Relaxed crystal structures

Pt5GeSi (P4/mmm), relaxed in r2SCAN:
{"group": "P4/mmm", "cell": {"a": 3.916, "c": 6.992}, "sites": [["Pt", "1a", 0, 0, 0], ["Pt", "4i", 0, 0.5, 0.2909], ["Ge", "1c", 0.5, 0.5, 0], ["Si", "1b", 0, 0, 0.5]]}

FePt5As (P4/mmm), relaxed in r2SCAN:
{"group": "P4/mmm", "cell": {"a": 3.935, "c": 7.07}, "sites": [["Pt", "1a", 0, 0, 0], ["Pt", "4i", 0, 0.5, 0.2726], ["Fe", "1c", 0.5, 0.5, 0], ["As", "1b", 0, 0, 0.5]]}

Pt5SnSi (P4/mmm), relaxed in r2SCAN:
{"group": "P4/mmm", "cell": {"a": 3.949, "c": 7.223}, "sites": [["Pt", "1a", 0, 0, 0], ["Pt", "4i", 0, 0.5, 0.2984], ["Sn", "1c", 0.5, 0.5, 0], ["Si", "1d", 0.5, 0.5, 0.5]]}
